Relaxed structures from a DFT study of these cases:
- a 2-atom Al cluster on 4H-SiC(0001), with one H on each top Si atom
- a single Al adatom on 4H-SiC(0001), with one H on each top Si atom
- a 3-atom Al cluster on 4H-SiC(0001), with one H on each top Si atom
- a 4-atom Al cluster on 4H-SiC(0001), with one H on each top Si atom
- a 5-atom Al cluster on 4H-SiC(0001), with one H on each top Si atom
- a 6-atom Al cluster on 4H-SiC(0001), with one H on each top Si atom

They can include metastable forms and reference structures, such as a clean host or a free molecule. Learned potentials proposed many of the starting structures, and made any amorphous part.

A slab (AlC48H24Si48, net moment 0.9 μB), relaxed in rev-vdW-DF2 with the first 36 atoms held:
121
Lattice="10.6518 0 0 -5.3259 9.2248 0 0 0 29.3" pbc="T T F"
H 0 0 2
H 5.326 0 2
H 2.663 1.537 2
H 7.989 1.537 2
H 0 3.075 2
H 5.326 3.075 2
H -2.663 4.612 2
H 2.663 4.612 2
H 0 6.15 2
H 5.326 6.15 2
H -2.663 7.687 2
H 2.663 7.687 2
C 0 0 3.098
C 5.326 0 3.098
C 2.663 1.537 3.098
C 7.989 1.537 3.098
C 0 3.075 3.098
C 5.326 3.075 3.098
C -2.663 4.612 3.098
C 2.663 4.612 3.098
C 0 6.15 3.098
C 5.326 6.15 3.098
C -2.663 7.687 3.098
C 2.663 7.687 3.098
Si 3.551 0 3.729
Si 8.876 0 3.729
Si 0.888 1.537 3.729
Si 6.214 1.537 3.729
Si -1.775 3.075 3.729
Si 3.551 3.075 3.729
Si 0.888 4.612 3.729
Si 6.214 4.612 3.729
Si -1.775 6.15 3.729
Si 3.551 6.15 3.729
Si -4.438 7.687 3.729
Si 0.888 7.687 3.729
C 3.552 0 5.625
C 8.877 -0.001 5.625
C 0.888 1.537 5.625
C 6.214 1.537 5.625
C -1.775 3.075 5.625
C 3.551 3.074 5.625
C 0.888 4.612 5.625
C 6.213 4.612 5.624
C -1.775 6.15 5.625
C 3.552 6.15 5.625
C -4.438 7.688 5.625
C 0.888 7.688 5.625
Si 0.001 0 6.259
Si 5.327 0 6.259
Si 2.662 1.538 6.258
Si 7.989 1.537 6.258
Si 0.001 3.074 6.256
Si 5.327 3.075 6.258
Si 2.664 4.612 6.256
Si 7.987 4.612 6.256
Si 5.327 6.15 6.258
Si 0.001 6.15 6.256
Si -2.662 7.688 6.258
Si 2.663 7.687 6.258
C 0 3.074 8.15
C 5.324 3.074 8.149
C 2.665 4.612 8.148
C 7.985 4.612 8.147
C 0 6.15 8.15
C 5.325 6.151 8.149
C 0 0 8.153
C 5.326 0.001 8.153
C 2.663 1.537 8.151
C 7.989 1.537 8.15
C -2.662 7.688 8.15
C 2.663 7.688 8.151
Si 1.776 0 8.785
Si 7.102 0.001 8.784
Si 4.437 1.538 8.787
Si 9.762 1.537 8.783
Si 1.778 3.076 8.778
Si 7.099 3.073 8.781
Si -0.893 4.612 8.77
Si 4.44 4.613 8.782
Si 1.778 6.149 8.777
Si -3.552 6.152 8.781
Si -0.889 7.689 8.782
Si 4.437 7.687 8.787
C 1.774 0 10.689
C 7.099 0 10.688
C 4.436 1.538 10.691
C 9.762 1.536 10.695
C 1.777 3.075 10.685
C 7.097 3.072 10.683
C -0.897 4.612 10.675
C 4.442 4.612 10.683
C 1.777 6.15 10.685
C 7.097 6.153 10.683
C -0.89 7.69 10.694
C 4.437 7.688 10.691
Si 5.327 0.003 11.312
Si 2.662 1.536 11.309
Si 7.983 1.538 11.309
Si -0.001 3.08 11.27
Si 5.324 3.076 11.309
Si 2.67 4.612 11.302
Si 7.976 4.612 11.298
Si -0.001 6.145 11.264
Si 5.324 6.149 11.309
Si -2.669 7.687 11.309
Si 2.662 7.689 11.309
Si -5.325 9.222 11.313
H 0.001 0.002 12.815
H 2.656 1.544 12.811
H 7.982 1.541 12.811
H -0.007 3.131 12.799
H 5.326 3.08 12.81
H -2.653 4.613 12.802
H 2.649 4.613 12.806
H -0.009 6.094 12.798
H 5.326 6.145 12.81
H -2.669 7.684 12.811
H 2.655 7.681 12.811
H 0.001 9.222 12.814
Al -0.009 4.668 14.56

A slab (Al2C48H24Si48, net moment 2 μB), relaxed in r2SCAN+rVV10 with the first 36 atoms held:
122
Lattice="10.6518 0 0 -5.3259 9.2248 0 0 0 29.3" pbc="T T F"
H 0 0 2
H 5.326 0 2
H 2.663 1.537 2
H 7.989 1.537 2
H 0 3.075 2
H 5.326 3.075 2
H -2.663 4.612 2
H 2.663 4.612 2
H 0 6.15 2
H 5.326 6.15 2
H -2.663 7.687 2
H 2.663 7.687 2
C 0 0 3.098
C 5.326 0 3.098
C 2.663 1.537 3.098
C 7.989 1.537 3.098
C 0 3.075 3.098
C 5.326 3.075 3.098
C -2.663 4.612 3.098
C 2.663 4.612 3.098
C 0 6.15 3.098
C 5.326 6.15 3.098
C -2.663 7.687 3.098
C 2.663 7.687 3.098
Si 3.551 0 3.729
Si 8.876 0 3.729
Si 0.888 1.537 3.729
Si 6.214 1.537 3.729
Si -1.775 3.075 3.729
Si 3.551 3.075 3.729
Si 0.888 4.612 3.729
Si 6.214 4.612 3.729
Si -1.775 6.15 3.729
Si 3.551 6.15 3.729
Si -4.438 7.687 3.729
Si 0.888 7.687 3.729
C 3.551 -0.001 5.618
C 8.876 -0.001 5.618
C 0.888 1.537 5.617
C 6.214 1.536 5.617
C -1.775 3.074 5.617
C 3.551 3.074 5.618
C 0.888 4.612 5.617
C 6.214 4.612 5.617
C -1.776 6.149 5.618
C 3.551 6.149 5.617
C -4.439 7.687 5.617
C 0.887 7.686 5.617
Si 2.663 1.536 6.246
Si 7.988 1.535 6.247
Si -0.001 3.073 6.246
Si 5.326 3.073 6.246
Si 2.662 4.61 6.246
Si 7.988 4.61 6.247
Si 0 6.148 6.247
Si 5.325 6.148 6.246
Si -2.663 7.685 6.246
Si 2.662 7.685 6.247
Si -0.001 9.223 6.247
Si 5.325 9.223 6.246
C 2.662 1.535 8.132
C 7.987 1.535 8.131
C -0.001 3.073 8.132
C 5.326 3.072 8.131
C 2.662 4.61 8.131
C 7.988 4.609 8.132
C -0.001 6.147 8.132
C 5.325 6.147 8.132
C -2.664 7.684 8.132
C 2.661 7.684 8.132
C -0.001 9.222 8.131
C 5.325 9.222 8.132
Si 4.438 1.534 8.769
Si 9.761 1.536 8.765
Si 1.774 3.072 8.768
Si 7.099 3.071 8.77
Si -0.889 4.609 8.77
Si 4.436 4.607 8.768
Si 1.774 6.146 8.769
Si 7.099 6.145 8.766
Si -0.887 7.683 8.765
Si 4.435 7.682 8.767
Si -3.552 9.222 8.763
Si 1.774 9.221 8.77
C 1.776 0 10.66
C 4.438 1.535 10.661
C 9.762 1.538 10.659
C 1.774 3.073 10.66
C 7.1 3.072 10.662
C -0.889 4.61 10.663
C 4.437 4.609 10.659
C 1.775 6.147 10.662
C 7.099 6.146 10.662
C -0.885 7.685 10.659
C 4.437 7.684 10.662
C 1.775 9.222 10.663
Si -2.662 7.685 11.247
Si 5.326 0 11.282
Si 10.65 -0.001 11.252
Si 2.665 1.541 11.281
Si 7.987 1.535 11.282
Si 0.001 3.074 11.281
Si 5.325 3.074 11.281
Si 2.663 4.611 11.281
Si 7.99 4.609 11.283
Si 0.001 6.147 11.283
Si 5.324 6.145 11.282
Si 2.661 7.685 11.283
H -0.005 0.013 12.767
H 2.658 1.532 12.774
H 7.993 1.533 12.774
H 0.001 3.066 12.773
H 5.324 3.074 12.773
H -2.666 4.615 12.775
H 2.663 4.61 12.773
H 5.326 6.15 12.775
H -0.003 6.151 12.775
H -2.656 7.695 12.765
H 2.667 7.685 12.775
H -0.007 9.219 12.775
Al -2.726 7.557 14.888
Al -5.093 8.841 14.919

A slab (Al2C48H24Si48, net moment 2 μB), relaxed in r2SCAN+rVV10 with the first 36 atoms held:
122
Lattice="10.6518 0 0 -5.3259 9.2248 0 0 0 29.3" pbc="T T F"
H 0 0 2
H 5.326 0 2
H 2.663 1.537 2
H 7.989 1.537 2
H 0 3.075 2
H 5.326 3.075 2
H -2.663 4.612 2
H 2.663 4.612 2
H 0 6.15 2
H 5.326 6.15 2
H -2.663 7.687 2
H 2.663 7.687 2
C 0 0 3.098
C 5.326 0 3.098
C 2.663 1.537 3.098
C 7.989 1.537 3.098
C 0 3.075 3.098
C 5.326 3.075 3.098
C -2.663 4.612 3.098
C 2.663 4.612 3.098
C 0 6.15 3.098
C 5.326 6.15 3.098
C -2.663 7.687 3.098
C 2.663 7.687 3.098
Si 3.551 0 3.729
Si 8.876 0 3.729
Si 0.888 1.537 3.729
Si 6.214 1.537 3.729
Si -1.775 3.075 3.729
Si 3.551 3.075 3.729
Si 0.888 4.612 3.729
Si 6.214 4.612 3.729
Si -1.775 6.15 3.729
Si 3.551 6.15 3.729
Si -4.438 7.687 3.729
Si 0.888 7.687 3.729
C 3.55 -0.001 5.617
C 0.888 1.537 5.617
C 6.213 1.536 5.617
C -1.775 3.074 5.618
C 3.551 3.074 5.617
C 0.888 4.611 5.618
C 6.214 4.611 5.617
C -1.775 6.149 5.617
C 3.551 6.149 5.618
C -4.438 7.687 5.617
C 0.888 7.686 5.618
C 3.551 9.224 5.618
Si 2.662 1.536 6.246
Si 7.988 1.535 6.247
Si -0.001 3.073 6.247
Si 5.325 3.073 6.246
Si 2.663 4.61 6.247
Si 7.988 4.611 6.247
Si -0.001 6.147 6.247
Si 5.326 6.148 6.247
Si -2.664 7.685 6.247
Si 2.663 7.685 6.247
Si -0.001 9.223 6.246
Si 5.325 9.223 6.247
C 2.661 1.535 8.132
C 7.988 1.534 8.131
C -0.001 3.072 8.132
C 5.325 3.072 8.132
C 2.662 4.61 8.132
C 7.988 4.61 8.131
C -0.001 6.146 8.131
C 5.325 6.147 8.132
C -2.664 7.684 8.131
C 2.662 7.684 8.132
C -0.001 9.221 8.132
C 5.324 9.222 8.131
Si 4.437 1.533 8.764
Si 9.763 1.533 8.77
Si 1.773 3.072 8.767
Si 7.102 3.071 8.765
Si -0.889 4.609 8.769
Si 4.436 4.61 8.767
Si 1.773 6.147 8.769
Si 7.1 6.146 8.77
Si -0.89 7.682 8.769
Si 4.436 7.684 8.77
Si -3.554 9.219 8.765
Si 1.774 9.22 8.769
C 4.439 1.532 10.661
C 9.763 1.535 10.663
C 1.774 3.073 10.662
C 7.103 3.072 10.659
C -0.889 4.61 10.662
C 4.436 4.611 10.663
C 1.773 6.148 10.66
C 7.1 6.147 10.662
C -0.889 7.684 10.661
C 4.437 7.684 10.663
C -3.553 9.219 10.659
C 1.775 9.222 10.661
Si 2.661 1.534 11.25
Si 7.989 1.534 11.282
Si -0.003 3.073 11.283
Si 5.327 3.073 11.25
Si -2.663 4.612 11.283
Si 2.66 4.613 11.283
Si 0 6.147 11.281
Si 5.327 6.149 11.283
Si -2.663 7.684 11.282
Si 2.662 7.684 11.282
Si 0.003 9.217 11.282
Si 5.324 9.223 11.283
H 0.004 0 12.775
H 5.324 0 12.774
H 2.659 1.519 12.766
H 7.983 1.538 12.774
H 0.003 3.072 12.775
H 5.34 3.063 12.766
H 2.663 4.607 12.776
H 7.983 4.606 12.774
H 0 6.148 12.773
H 5.324 6.142 12.776
H -2.665 7.692 12.774
H 2.661 7.684 12.773
Al 2.713 1.838 14.903
Al 5.093 3.095 14.914

A slab (Al2C48H24Si48, net moment 2 μB), relaxed in r2SCAN+rVV10 with the first 36 atoms held:
122
Lattice="10.6518 0 0 -5.3259 9.2248 0 0 0 29.3" pbc="T T F"
H 0 0 2
H 5.326 0 2
H 2.663 1.537 2
H 7.989 1.537 2
H 0 3.075 2
H 5.326 3.075 2
H -2.663 4.612 2
H 2.663 4.612 2
H 0 6.15 2
H 5.326 6.15 2
H -2.663 7.687 2
H 2.663 7.687 2
C 0 0 3.098
C 5.326 0 3.098
C 2.663 1.537 3.098
C 7.989 1.537 3.098
C 0 3.075 3.098
C 5.326 3.075 3.098
C -2.663 4.612 3.098
C 2.663 4.612 3.098
C 0 6.15 3.098
C 5.326 6.15 3.098
C -2.663 7.687 3.098
C 2.663 7.687 3.098
Si 3.551 0 3.729
Si 8.876 0 3.729
Si 0.888 1.537 3.729
Si 6.214 1.537 3.729
Si -1.775 3.075 3.729
Si 3.551 3.075 3.729
Si 0.888 4.612 3.729
Si 6.214 4.612 3.729
Si -1.775 6.15 3.729
Si 3.551 6.15 3.729
Si -4.438 7.687 3.729
Si 0.888 7.687 3.729
C 3.551 0 5.616
C 8.877 0 5.617
C 0.888 1.537 5.617
C 6.214 1.537 5.617
C -1.775 3.075 5.616
C 3.551 3.075 5.617
C 0.888 4.612 5.617
C 6.214 4.612 5.617
C -1.775 6.15 5.617
C 3.551 6.15 5.617
C -4.438 7.687 5.617
C 0.888 7.687 5.617
Si 0 0 6.245
Si 5.326 0 6.245
Si 2.663 1.537 6.245
Si 7.989 1.538 6.245
Si 0 3.075 6.245
Si 5.326 3.075 6.246
Si -2.662 4.612 6.245
Si 2.663 4.612 6.245
Si 0 6.15 6.246
Si 5.326 6.149 6.245
Si -2.662 7.687 6.245
Si 2.663 7.687 6.245
C 0.001 0.001 8.129
C 5.326 0 8.128
C 2.663 1.537 8.128
C 7.989 1.538 8.128
C 0 3.075 8.128
C 5.326 3.075 8.13
C -2.662 4.612 8.128
C 2.663 4.612 8.129
C 0 6.15 8.129
C 5.326 6.149 8.129
C -2.662 7.688 8.128
C 2.663 7.687 8.129
Si 1.777 0 8.764
Si 7.1 0.002 8.761
Si -0.888 1.538 8.764
Si 4.438 1.538 8.765
Si 1.775 3.074 8.764
Si 7.102 3.075 8.765
Si -0.887 4.612 8.765
Si 4.438 4.611 8.763
Si -3.548 6.15 8.761
Si 1.775 6.148 8.763
Si -0.887 7.687 8.765
Si 4.44 7.689 8.759
C 1.777 0 10.654
C 7.1 0.002 10.654
C -0.888 1.538 10.655
C 4.438 1.538 10.655
C 1.774 3.073 10.653
C 7.102 3.074 10.657
C -0.887 4.612 10.656
C 4.438 4.611 10.659
C -3.548 6.15 10.654
C 1.775 6.148 10.659
C -0.888 7.688 10.657
C 4.441 7.691 10.656
Si 5.327 6.15 11.245
Si 2.663 7.688 11.242
Si 0.004 0.007 11.277
Si 5.324 0 11.278
Si 2.663 1.538 11.275
Si 7.991 1.538 11.277
Si 0 3.075 11.275
Si 5.328 3.072 11.277
Si -2.662 4.611 11.277
Si 2.66 4.607 11.278
Si -0.003 6.15 11.278
Si -2.663 7.689 11.277
H 5.33 0 12.767
H 2.663 1.539 12.764
H 7.989 1.53 12.767
H 0.002 3.075 12.764
H 5.326 3.073 12.767
H -2.664 4.614 12.767
H 2.659 4.605 12.768
H 0.002 6.15 12.768
H 5.347 6.159 12.765
H -2.668 7.685 12.766
H 2.664 7.71 12.765
H -5.324 9.223 12.767
Al 2.708 7.396 14.836
Al 5.032 6.077 14.876

A slab (Al2C48H24Si48, net moment 2 μB), relaxed in r2SCAN+rVV10 with the first 36 atoms held:
122
Lattice="10.6518 0 0 -5.3259 9.2248 0 0 0 29.3" pbc="T T F"
H 0 0 2
H 5.326 0 2
H 2.663 1.537 2
H 7.989 1.537 2
H 0 3.075 2
H 5.326 3.075 2
H -2.663 4.612 2
H 2.663 4.612 2
H 0 6.15 2
H 5.326 6.15 2
H -2.663 7.687 2
H 2.663 7.687 2
C 0 0 3.098
C 5.326 0 3.098
C 2.663 1.537 3.098
C 7.989 1.537 3.098
C 0 3.075 3.098
C 5.326 3.075 3.098
C -2.663 4.612 3.098
C 2.663 4.612 3.098
C 0 6.15 3.098
C 5.326 6.15 3.098
C -2.663 7.687 3.098
C 2.663 7.687 3.098
Si 3.551 0 3.729
Si 8.876 0 3.729
Si 0.888 1.537 3.729
Si 6.214 1.537 3.729
Si -1.775 3.075 3.729
Si 3.551 3.075 3.729
Si 0.888 4.612 3.729
Si 6.214 4.612 3.729
Si -1.775 6.15 3.729
Si 3.551 6.15 3.729
Si -4.438 7.687 3.729
Si 0.888 7.687 3.729
C 3.551 0 5.617
C 8.877 0 5.617
C 0.888 1.537 5.617
C 6.214 1.537 5.616
C -1.775 3.075 5.617
C 3.551 3.075 5.616
C 0.888 4.612 5.616
C 6.214 4.612 5.617
C -1.775 6.15 5.617
C 3.551 6.15 5.617
C -4.438 7.687 5.617
C 0.888 7.687 5.617
Si 0 0 6.245
Si 5.327 0 6.245
Si 2.664 1.538 6.245
Si 7.989 1.538 6.245
Si 0 3.075 6.245
Si 5.327 3.075 6.245
Si -2.662 4.612 6.246
Si 2.663 4.613 6.245
Si 0.001 6.149 6.245
Si 5.326 6.15 6.245
Si -2.663 7.687 6.245
Si 2.663 7.687 6.245
C 0 0 8.128
C 5.327 0.001 8.128
C 2.664 1.539 8.128
C 7.989 1.538 8.128
C 0.001 3.076 8.128
C 5.327 3.075 8.127
C -2.662 4.613 8.129
C 2.663 4.613 8.127
C 0.001 6.15 8.128
C 5.326 6.15 8.128
C -2.662 7.688 8.129
C 2.663 7.688 8.129
Si 1.776 0.003 8.758
Si 7.102 0.001 8.765
Si -0.888 1.54 8.76
Si 4.44 1.539 8.764
Si 1.776 3.077 8.764
Si 7.102 3.075 8.765
Si -0.887 4.613 8.765
Si 4.438 4.611 8.763
Si -3.551 6.149 8.762
Si 1.776 6.15 8.765
Si -0.885 7.688 8.761
Si 4.438 7.686 8.762
C 1.777 0.003 10.655
C 7.102 0 10.656
C -0.888 1.54 10.653
C 4.44 1.538 10.654
C 1.775 3.076 10.654
C 7.102 3.076 10.655
C -0.887 4.613 10.656
C 4.438 4.611 10.652
C -3.551 6.149 10.657
C 1.776 6.151 10.655
C -0.884 7.688 10.654
C 4.439 7.686 10.656
Si -0.001 0.001 11.244
Si -2.661 7.688 11.241
Si 5.327 0.002 11.276
Si 2.667 1.544 11.276
Si 7.988 1.538 11.276
Si 0.002 3.076 11.275
Si 5.327 3.075 11.274
Si -2.661 4.61 11.277
Si 2.664 4.613 11.274
Si 0.002 6.148 11.277
Si 5.323 6.146 11.277
Si 2.661 7.688 11.277
H -0.003 0.019 12.764
H 2.663 1.538 12.764
H 7.993 1.538 12.765
H 0.001 3.07 12.764
H 5.325 3.077 12.763
H -2.664 4.616 12.767
H 2.665 4.612 12.763
H 5.324 6.149 12.767
H -0.001 6.154 12.766
H -2.649 7.702 12.761
H 2.667 7.688 12.766
H -0.004 9.222 12.765
Al -2.794 7.598 14.859
Al 5.502 8.867 14.897

A slab (Al2C48H24Si48, net moment 2 μB), relaxed in r2SCAN+rVV10 with the first 36 atoms held:
122
Lattice="10.6518 0 0 -5.3259 9.2248 0 0 0 29.3" pbc="T T F"
H 0 0 2
H 5.326 0 2
H 2.663 1.537 2
H 7.989 1.537 2
H 0 3.075 2
H 5.326 3.075 2
H -2.663 4.612 2
H 2.663 4.612 2
H 0 6.15 2
H 5.326 6.15 2
H -2.663 7.687 2
H 2.663 7.687 2
C 0 0 3.098
C 5.326 0 3.098
C 2.663 1.537 3.098
C 7.989 1.537 3.098
C 0 3.075 3.098
C 5.326 3.075 3.098
C -2.663 4.612 3.098
C 2.663 4.612 3.098
C 0 6.15 3.098
C 5.326 6.15 3.098
C -2.663 7.687 3.098
C 2.663 7.687 3.098
Si 3.551 0 3.729
Si 8.876 0 3.729
Si 0.888 1.537 3.729
Si 6.214 1.537 3.729
Si -1.775 3.075 3.729
Si 3.551 3.075 3.729
Si 0.888 4.612 3.729
Si 6.214 4.612 3.729
Si -1.775 6.15 3.729
Si 3.551 6.15 3.729
Si -4.438 7.687 3.729
Si 0.888 7.687 3.729
C 3.551 0 5.617
C 8.877 0 5.617
C 0.888 1.537 5.617
C 6.214 1.538 5.617
C -1.775 3.075 5.617
C 3.551 3.075 5.617
C 0.888 4.612 5.617
C 6.214 4.612 5.617
C -1.775 6.15 5.617
C 3.551 6.15 5.617
C -4.438 7.687 5.617
C 0.888 7.687 5.617
Si 0 0 6.245
Si 5.326 0 6.244
Si 2.663 1.538 6.245
Si 7.989 1.538 6.245
Si 0 3.075 6.245
Si 5.327 3.075 6.245
Si -2.663 4.612 6.245
Si 2.663 4.612 6.245
Si 0.001 6.149 6.244
Si 5.326 6.15 6.245
Si -2.663 7.687 6.244
Si 2.663 7.687 6.245
C 0 0 8.129
C 5.327 0 8.128
C 2.663 1.538 8.129
C 7.99 1.538 8.129
C 0 3.075 8.129
C 5.326 3.075 8.129
C -2.663 4.612 8.129
C 2.664 4.612 8.129
C 0.001 6.149 8.128
C 5.326 6.15 8.129
C -2.663 7.687 8.128
C 2.664 7.687 8.129
Si 1.775 0 8.762
Si 7.102 0 8.762
Si -0.887 1.538 8.764
Si 4.438 1.538 8.761
Si 1.776 3.075 8.764
Si 7.101 3.075 8.764
Si -0.887 4.612 8.762
Si 4.439 4.612 8.764
Si -3.551 6.149 8.762
Si 1.776 6.15 8.762
Si -0.887 7.687 8.758
Si 4.439 7.687 8.764
C -0.888 7.686 10.65
C 1.775 0 10.655
C 7.103 0 10.654
C -0.887 1.537 10.656
C 4.438 1.538 10.654
C 1.776 3.074 10.656
C 7.101 3.075 10.656
C -0.888 4.611 10.655
C 4.438 4.612 10.656
C -3.551 6.149 10.655
C 1.776 6.15 10.655
C 4.438 7.687 10.656
Si 0 0 11.274
Si 5.327 0 11.259
Si 2.663 1.537 11.274
Si 7.989 1.537 11.275
Si 0.001 3.074 11.274
Si 5.326 3.075 11.274
Si -2.663 4.612 11.273
Si 2.663 4.612 11.274
Si 0 6.149 11.262
Si 5.326 6.15 11.274
Si -2.664 7.687 11.263
Si 2.663 7.687 11.274
H 0.003 -0.001 12.764
H 2.667 1.532 12.764
H 7.986 1.535 12.764
H 0 3.077 12.764
H 5.325 3.071 12.764
H -2.66 4.616 12.763
H 2.661 4.614 12.764
H -0.006 6.161 12.759
H 5.329 6.15 12.763
H -2.65 7.688 12.759
H 2.657 7.688 12.764
H -0.006 9.214 12.758
Al -0.73 7.927 15.022
Al -0.014 9.012 17.142

A slab (Al2C48H24Si48, net moment 2 μB), relaxed in r2SCAN+rVV10 with the first 36 atoms held:
122
Lattice="10.6518 0 0 -5.3259 9.2248 0 0 0 29.3" pbc="T T F"
H 0 0 2
H 5.326 0 2
H 2.663 1.537 2
H 7.989 1.537 2
H 0 3.075 2
H 5.326 3.075 2
H -2.663 4.612 2
H 2.663 4.612 2
H 0 6.15 2
H 5.326 6.15 2
H -2.663 7.687 2
H 2.663 7.687 2
C 0 0 3.098
C 5.326 0 3.098
C 2.663 1.537 3.098
C 7.989 1.537 3.098
C 0 3.075 3.098
C 5.326 3.075 3.098
C -2.663 4.612 3.098
C 2.663 4.612 3.098
C 0 6.15 3.098
C 5.326 6.15 3.098
C -2.663 7.687 3.098
C 2.663 7.687 3.098
Si 3.551 0 3.729
Si 8.876 0 3.729
Si 0.888 1.537 3.729
Si 6.214 1.537 3.729
Si -1.775 3.075 3.729
Si 3.551 3.075 3.729
Si 0.888 4.612 3.729
Si 6.214 4.612 3.729
Si -1.775 6.15 3.729
Si 3.551 6.15 3.729
Si -4.438 7.687 3.729
Si 0.888 7.687 3.729
C 3.55 -0.001 5.617
C 8.876 -0.001 5.617
C 0.887 1.537 5.617
C 6.214 1.537 5.617
C -1.775 3.074 5.617
C 3.551 3.074 5.617
C 0.888 4.612 5.617
C 6.214 4.612 5.617
C -1.775 6.149 5.617
C 3.551 6.149 5.617
C -4.439 7.687 5.617
C 0.887 7.686 5.617
Si 2.662 1.536 6.245
Si 7.989 1.536 6.245
Si 0 3.074 6.245
Si 5.326 3.074 6.245
Si 2.663 4.611 6.245
Si 7.989 4.611 6.245
Si -0.001 6.148 6.245
Si 5.326 6.148 6.245
Si -2.664 7.686 6.245
Si 2.662 7.685 6.245
Si -0.001 9.223 6.245
Si 5.325 9.223 6.245
C 2.662 1.535 8.129
C 7.988 1.535 8.128
C -0.001 3.073 8.129
C 5.325 3.073 8.129
C 2.663 4.61 8.129
C 7.988 4.61 8.129
C -0.001 6.147 8.129
C 5.325 6.147 8.129
C -2.664 7.685 8.129
C 2.662 7.684 8.128
C -0.002 9.222 8.128
C 5.325 9.223 8.129
Si 4.436 1.535 8.763
Si 9.764 1.535 8.763
Si 1.774 3.072 8.765
Si 7.1 3.073 8.763
Si -0.889 4.609 8.765
Si 4.437 4.609 8.765
Si 1.774 6.146 8.763
Si 7.1 6.147 8.765
Si -0.89 7.684 8.763
Si 4.438 7.684 8.763
Si -3.552 9.222 8.765
Si 1.774 9.221 8.759
C -0.887 1.535 10.655
C 4.437 1.536 10.655
C 1.775 3.073 10.657
C 7.1 3.074 10.655
C -0.888 4.61 10.657
C 4.438 4.61 10.657
C 1.774 6.147 10.655
C 7.1 6.148 10.657
C -0.889 7.684 10.656
C 4.438 7.686 10.656
C -3.552 9.223 10.658
C 1.774 9.222 10.652
Si 2.662 1.536 11.275
Si 7.989 1.537 11.261
Si 0 3.074 11.275
Si 5.325 3.073 11.274
Si -2.663 4.611 11.275
Si 2.663 4.611 11.275
Si 0 6.148 11.274
Si 5.325 6.148 11.276
Si -2.664 7.686 11.275
Si 2.663 7.685 11.264
Si -0.002 9.223 11.264
Si 5.325 9.223 11.275
H 2.665 1.535 12.765
H 7.982 1.527 12.759
H -0.003 3.071 12.765
H 5.329 3.068 12.765
H 2.662 4.613 12.765
H 7.987 4.607 12.765
H 0.002 6.153 12.765
H 5.323 6.15 12.765
H -2.661 7.686 12.765
H 2.657 7.695 12.76
H 0.01 9.223 12.76
H 5.319 9.223 12.766
Al 7.191 0.115 15.04
Al 7.584 0.25 17.482

A slab (Al2C48H24Si48, net moment 2 μB), relaxed in PBEsol with the first 36 atoms held:
122
Lattice="10.6518 0 0 -5.3259 9.2248 0 0 0 29.3" pbc="T T F"
H 0 0 2
H 5.326 0 2
H 2.663 1.537 2
H 7.989 1.537 2
H 0 3.075 2
H 5.326 3.075 2
H -2.663 4.612 2
H 2.663 4.612 2
H 0 6.15 2
H 5.326 6.15 2
H -2.663 7.687 2
H 2.663 7.687 2
C 0 0 3.098
C 5.326 0 3.098
C 2.663 1.537 3.098
C 7.989 1.537 3.098
C 0 3.075 3.098
C 5.326 3.075 3.098
C -2.663 4.612 3.098
C 2.663 4.612 3.098
C 0 6.15 3.098
C 5.326 6.15 3.098
C -2.663 7.687 3.098
C 2.663 7.687 3.098
Si 3.551 0 3.729
Si 8.876 0 3.729
Si 0.888 1.537 3.729
Si 6.214 1.537 3.729
Si -1.775 3.075 3.729
Si 3.551 3.075 3.729
Si 0.888 4.612 3.729
Si 6.214 4.612 3.729
Si -1.775 6.15 3.729
Si 3.551 6.15 3.729
Si -4.438 7.687 3.729
Si 0.888 7.687 3.729
C 3.551 0 5.617
C 8.877 0 5.618
C 0.888 1.538 5.618
C 6.214 1.537 5.618
C -1.775 3.075 5.617
C 3.551 3.075 5.618
C 0.888 4.612 5.618
C 6.214 4.612 5.618
C -1.775 6.15 5.618
C 3.551 6.15 5.618
C -4.438 7.687 5.618
C 0.888 7.687 5.618
Si 0.001 0 6.247
Si 5.326 0 6.246
Si 2.664 1.538 6.247
Si 7.989 1.538 6.246
Si 0 3.075 6.247
Si 5.326 3.075 6.247
Si -2.662 4.612 6.247
Si 2.663 4.612 6.246
Si 0 6.15 6.247
Si 5.326 6.15 6.245
Si -2.662 7.688 6.247
Si 2.663 7.687 6.245
C 0.001 0.001 8.133
C 5.325 0 8.132
C 2.663 1.538 8.133
C 7.99 1.538 8.132
C 0 3.075 8.133
C 5.327 3.074 8.133
C -2.662 4.612 8.132
C 2.663 4.612 8.132
C 5.326 6.149 8.132
C 0 6.15 8.133
C -2.663 7.688 8.132
C 2.663 7.687 8.132
Si 1.776 0 8.768
Si 7.1 0.002 8.762
Si -0.887 1.538 8.768
Si 4.438 1.537 8.767
Si 1.775 3.074 8.768
Si 7.102 3.075 8.768
Si -0.887 4.612 8.767
Si 4.438 4.61 8.762
Si -3.548 6.149 8.763
Si 1.774 6.148 8.763
Si -0.888 7.688 8.768
Si 4.44 7.689 8.76
C 7.099 0.003 10.658
C -0.888 1.537 10.662
C 4.438 1.536 10.661
C 1.774 3.071 10.662
C 7.102 3.074 10.662
C -0.888 4.611 10.661
C 4.438 4.609 10.659
C -3.547 6.149 10.659
C 1.774 6.148 10.66
C -0.889 7.687 10.662
C 4.44 7.69 10.662
C -3.55 9.224 10.662
Si 5.327 6.148 11.241
Si 2.661 7.688 11.24
Si 0.003 0.005 11.284
Si 2.663 1.536 11.28
Si 7.99 1.538 11.282
Si -0.001 3.075 11.28
Si 5.328 3.07 11.278
Si -2.662 4.61 11.281
Si 2.662 4.609 11.278
Si -0.004 6.149 11.278
Si -2.663 7.688 11.282
Si -0.002 9.224 11.282
H 2.662 1.534 12.783
H 7.986 1.529 12.785
H 0 3.074 12.783
H 5.323 3.087 12.785
H 7.985 4.616 12.785
H 2.689 4.654 12.794
H 0.014 6.153 12.786
H 5.363 6.163 12.786
H -2.669 7.681 12.785
H 2.666 7.733 12.784
H 0.007 9.222 12.785
H 5.323 9.219 12.787
Al 4.727 5.656 14.674
Al 2.423 7.018 14.679
